Relaxed structures: Fm-3m Mg2Si(110) on Fddd RuAl2(111)

3 cells of Mg2Si(110) on 4 of RuAl2(111), with [1-10] along [1-10]; the film is strained by +3.5% and +1.8% in the plane and −1.1% along its normal. The learned potential PET-MAD placed the film on the substrate, for up to three pairs of terminations. DFT then relaxed up to 6 Å on each side of the interface, with the rest of the substrate held and the rest of the film rigid, and the same atoms of each slab alone.

The interface (96 Al, 60 Mg, 48 Ru and 30 Si atoms), relaxed in r2SCAN+rVV10:
234
Lattice="4.6229 0 0 0.1541 19.3217 0 0 0 56" pbc="T T F"
Al 2.683 2.941 6.628
Al 3.878 7.772 6.628
Al 0.449 12.602 6.628
Al 1.643 17.433 6.628
Al 3.994 0.2 7.249
Al 0.566 5.03 7.249
Al 1.76 9.86 7.249
Al 2.954 14.691 7.249
Ru 0.337 2.543 7.677
Ru 1.531 7.374 7.677
Ru 2.726 12.204 7.677
Ru 3.92 17.035 7.677
Ru 2.678 4.467 8.647
Ru 3.872 9.298 8.647
Ru 0.443 14.128 8.647
Ru 1.637 18.958 8.647
Al 2.66 1.862 8.898
Al 3.854 6.693 8.898
Al 0.426 11.523 8.898
Al 1.62 16.354 8.898
Al 0.331 3.951 9.752
Al 1.525 8.782 9.752
Al 2.72 13.612 9.752
Al 3.914 18.442 9.752
Al 0.369 1.378 10.122
Al 1.563 6.208 10.122
Al 2.757 11.038 10.122
Al 3.952 15.869 10.122
Al 2.672 3.358 11.023
Al 3.866 8.188 11.023
Al 0.437 13.019 11.023
Al 1.631 17.849 11.023
Ru 2.622 0.806 11.359
Ru 3.817 5.637 11.359
Ru 0.388 10.467 11.359
Ru 1.582 15.298 11.359
Ru 0.308 2.799 12.253
Ru 1.502 7.629 12.253
Ru 2.697 12.46 12.253
Ru 3.891 17.29 12.253
Al 0.254 0.249 12.544
Al 1.448 5.08 12.544
Al 2.642 9.91 12.544
Al 3.837 14.741 12.544
Al 2.565 2.241 13.462
Al 3.759 7.071 13.462
Al 0.331 11.902 13.462
Al 1.525 16.732 13.462
Al 3.791 4.5 13.8
Al 0.363 9.331 13.8
Al 1.557 14.161 13.8
Al 2.751 18.992 13.8
Al 0.285 1.661 14.718
Al 1.48 6.492 14.718
Al 2.674 11.322 14.718
Al 3.868 16.153 14.718
Ru 1.425 3.942 15.009
Ru 2.62 8.773 15.009
Ru 3.814 13.603 15.009
Ru 0.385 18.434 15.009
Ru 2.543 1.103 15.928
Ru 3.737 5.934 15.928
Ru 0.308 10.764 15.928
Ru 1.502 15.595 15.928
Al 3.682 3.385 16.219
Al 0.254 8.215 16.219
Al 1.448 13.045 16.219
Al 2.642 17.876 16.219
Al 0.177 0.545 17.137
Al 1.371 5.376 17.137
Al 2.565 10.206 17.137
Al 3.759 15.037 17.137
Al 1.403 2.805 17.474
Al 2.597 7.636 17.474
Al 3.791 12.466 17.474
Al 0.363 17.296 17.474
Al 3.714 4.796 18.393
Al 0.285 9.627 18.393
Al 1.48 14.457 18.393
Al 2.674 19.288 18.393
Ru 3.66 2.247 18.684
Ru 0.231 7.077 18.684
Ru 1.425 11.908 18.684
Ru 2.62 16.738 18.684
Ru 1.348 4.239 19.603
Ru 2.543 9.069 19.603
Ru 3.737 13.899 19.603
Ru 0.308 18.73 19.603
Al 1.294 1.689 19.893
Al 2.488 6.519 19.893
Al 3.682 11.35 19.893
Al 0.254 16.18 19.893
Al 3.605 3.68 20.812
Al 0.177 8.511 20.812
Al 1.371 13.341 20.812
Al 2.565 18.172 20.812
Al 3.637 1.11 21.149
Al 0.208 5.94 21.149
Al 1.403 10.771 21.149
Al 2.597 15.601 21.149
Al 1.326 3.101 22.068
Al 2.52 7.931 22.068
Al 3.714 12.762 22.068
Al 0.285 17.592 22.068
Ru 1.271 0.552 22.359
Ru 2.466 5.382 22.359
Ru 3.66 10.213 22.359
Ru 0.231 15.043 22.359
Ru 0.167 7.365 23.242
Ru 3.6 2.534 23.27
Ru 1.329 12.215 23.267
Ru 2.534 17.037 23.295
Al 0.12 4.832 23.55
Al 1.299 9.677 23.578
Al 2.472 14.485 23.602
Al 3.676 19.299 23.565
Al 1.247 1.987 24.455
Al 2.457 6.806 24.46
Al 3.543 11.637 24.502
Al 0.152 16.472 24.517
Al 2.483 4.239 24.789
Al 3.639 9.067 24.806
Al 1.395 18.742 24.825
Al 0.181 13.885 24.863
Al 3.578 1.437 25.685
Al 0.193 6.293 25.677
Al 1.247 11.082 25.789
Al 2.497 15.906 25.821
Ru 1.299 8.544 25.877
Ru 0.169 3.659 26.019
Ru 2.421 13.357 26.026
Ru 3.644 18.218 26.073
Ru 2.54 5.648 26.846
Ru 1.288 0.924 26.956
Ru 3.506 10.464 26.966
Ru 0.151 15.353 27.022
Al 1.227 17.695 27.24
Al 2.484 3.229 27.251
Al 3.516 7.953 27.283
Al 4.634 12.783 27.326
Al 0.255 5.328 28.016
Al 0.973 9.656 28.048
Al 3.605 0.448 28.101
Al 2.267 14.569 28.153
Si 0.247 2.66 28.428
Mg 3.645 16.982 29.017
Mg 2.66 11.986 29.151
Si 4.415 14.305 29.464
Mg 2.568 6.051 29.575
Mg 1.426 0.088 29.723
Si 0.392 7.73 29.764
Mg 2.848 9.187 29.919
Mg 2.631 2.744 29.969
Si 2.25 17.45 31.605
Mg 0.218 12.655 31.653
Mg 4.702 15.799 31.717
Mg 0.31 2.958 31.847
Si 2.561 11.062 31.81
Mg 4.335 19.133 31.785
Si 2.61 4.572 31.897
Mg 0.262 6.154 31.891
Mg 0.327 9.448 31.924
Si 0.021 1.323 34.029
Mg 2.538 9.4 34.037
Mg 2.495 12.637 33.997
Si 0.151 14.238 33.977
Mg 2.429 15.828 33.953
Mg 2.369 19.036 33.989
Mg 2.453 2.936 34.051
Mg 2.518 6.201 34.063
Si 0.213 7.795 34.072
Mg 0.092 2.967 36.238
Si 2.415 4.567 36.238
Mg 0.115 6.168 36.238
Mg 0.143 9.408 36.238
Si 2.466 11.008 36.238
Mg 0.167 12.608 36.238
Mg 0.194 15.848 36.238
Si 2.518 17.448 36.238
Mg 0.218 19.049 36.238
Si 0.078 1.347 38.449
Mg 2.401 2.947 38.449
Mg 2.429 6.187 38.448
Si 0.129 7.787 38.449
Mg 2.452 9.388 38.449
Mg 2.48 12.628 38.448
Si 0.18 14.228 38.449
Mg 2.504 15.829 38.449
Mg 2.532 19.068 38.448
Mg 0.092 2.967 40.658
Si 2.415 4.567 40.659
Mg 0.115 6.168 40.659
Mg 0.143 9.408 40.658
Si 2.466 11.008 40.659
Mg 0.167 12.608 40.659
Mg 0.194 15.848 40.658
Si 2.518 17.448 40.659
Mg 0.218 19.049 40.659
Si 0.078 1.347 42.869
Mg 2.401 2.947 42.869
Mg 2.429 6.187 42.869
Si 0.129 7.787 42.869
Mg 2.452 9.388 42.869
Mg 2.48 12.628 42.869
Si 0.18 14.228 42.869
Mg 2.504 15.829 42.869
Mg 2.532 19.068 42.869
Mg 0.092 2.967 45.079
Si 2.415 4.567 45.079
Mg 0.115 6.168 45.08
Mg 0.143 9.408 45.079
Si 2.466 11.008 45.079
Mg 0.167 12.608 45.08
Mg 0.194 15.848 45.079
Si 2.518 17.448 45.079
Mg 0.218 19.049 45.08
Si 0.078 1.347 47.333
Mg 2.403 2.972 47.304
Mg 2.429 6.164 47.303
Si 0.13 7.788 47.333
Mg 2.455 9.413 47.304
Mg 2.48 12.605 47.303
Si 0.181 14.228 47.333
Mg 2.506 15.853 47.304
Mg 2.531 19.046 47.303
Mg 0.097 3.112 49.382
Mg 0.11 6.014 49.377
Mg 0.148 9.553 49.382
Mg 0.162 12.455 49.377
Mg 0.2 15.993 49.382
Mg 0.213 18.896 49.377
Si 2.416 4.568 49.503
Si 2.467 11.008 49.503
Si 2.518 17.449 49.503

The strained slab of Fm-3m Mg2Si(110) alone (60 Mg and 30 Si atoms), relaxed in r2SCAN+rVV10:
90
Lattice="4.6229 0 0 0.1541 19.3217 0 0 0 33.6" pbc="T T F"
Si 0.082 1.304 6.863
Si 0.133 7.741 6.863
Si 0.185 14.185 6.863
Mg 2.399 2.749 6.995
Mg 2.437 6.287 6.99
Mg 2.45 9.186 6.995
Mg 2.49 12.73 6.99
Mg 2.502 15.632 6.995
Mg 2.541 19.172 6.991
Si 2.418 4.521 9.035
Si 2.469 10.963 9.033
Si 2.521 17.404 9.034
Mg 0.094 2.897 9.068
Mg 0.12 6.15 9.067
Mg 0.145 9.337 9.067
Mg 0.172 12.59 9.066
Mg 0.197 15.779 9.068
Mg 0.224 19.032 9.066
Si 0.081 1.302 11.306
Mg 2.404 2.887 11.277
Mg 2.432 6.157 11.276
Si 0.132 7.743 11.305
Mg 2.455 9.328 11.277
Mg 2.483 12.596 11.276
Si 0.184 14.183 11.305
Mg 2.507 15.768 11.277
Mg 2.535 19.037 11.276
Mg 0.093 2.922 13.472
Si 2.416 4.522 13.472
Mg 0.116 6.123 13.473
Mg 0.144 9.363 13.472
Si 2.467 10.963 13.472
Mg 0.168 12.563 13.473
Mg 0.196 15.803 13.472
Si 2.519 17.403 13.472
Mg 0.219 19.004 13.473
Si 0.079 1.302 15.683
Mg 2.402 2.903 15.683
Mg 2.43 6.142 15.682
Si 0.13 7.742 15.683
Mg 2.453 9.343 15.683
Mg 2.481 12.583 15.682
Si 0.181 14.183 15.683
Mg 2.505 15.784 15.683
Mg 2.533 19.023 15.682
Mg 0.093 2.922 17.893
Si 2.416 4.522 17.893
Mg 0.116 6.123 17.893
Mg 0.144 9.363 17.893
Si 2.467 10.963 17.893
Mg 0.168 12.563 17.893
Mg 0.196 15.803 17.893
Si 2.519 17.403 17.893
Mg 0.219 19.004 17.893
Si 0.079 1.302 20.103
Mg 2.402 2.903 20.104
Mg 2.43 6.142 20.103
Si 0.13 7.742 20.103
Mg 2.453 9.343 20.104
Mg 2.481 12.583 20.103
Si 0.181 14.183 20.103
Mg 2.505 15.784 20.104
Mg 2.533 19.023 20.103
Mg 0.093 2.922 22.313
Si 2.416 4.522 22.314
Mg 0.116 6.123 22.314
Mg 0.144 9.363 22.313
Si 2.467 10.963 22.314
Mg 0.168 12.563 22.314
Mg 0.196 15.803 22.313
Si 2.519 17.403 22.314
Mg 0.219 19.004 22.314
Mg 2.404 2.927 24.538
Mg 2.43 6.12 24.538
Mg 2.456 9.368 24.538
Mg 2.481 12.56 24.538
Mg 2.507 15.808 24.538
Mg 2.532 19.001 24.538
Si 0.079 1.302 24.567
Si 0.131 7.743 24.567
Si 0.182 14.183 24.567
Mg 0.098 3.067 26.616
Mg 0.112 5.97 26.611
Mg 0.15 9.508 26.616
Mg 0.163 12.41 26.611
Mg 0.201 15.948 26.616
Mg 0.214 18.851 26.611
Si 2.417 4.523 26.737
Si 2.468 10.963 26.737
Si 2.52 17.404 26.737
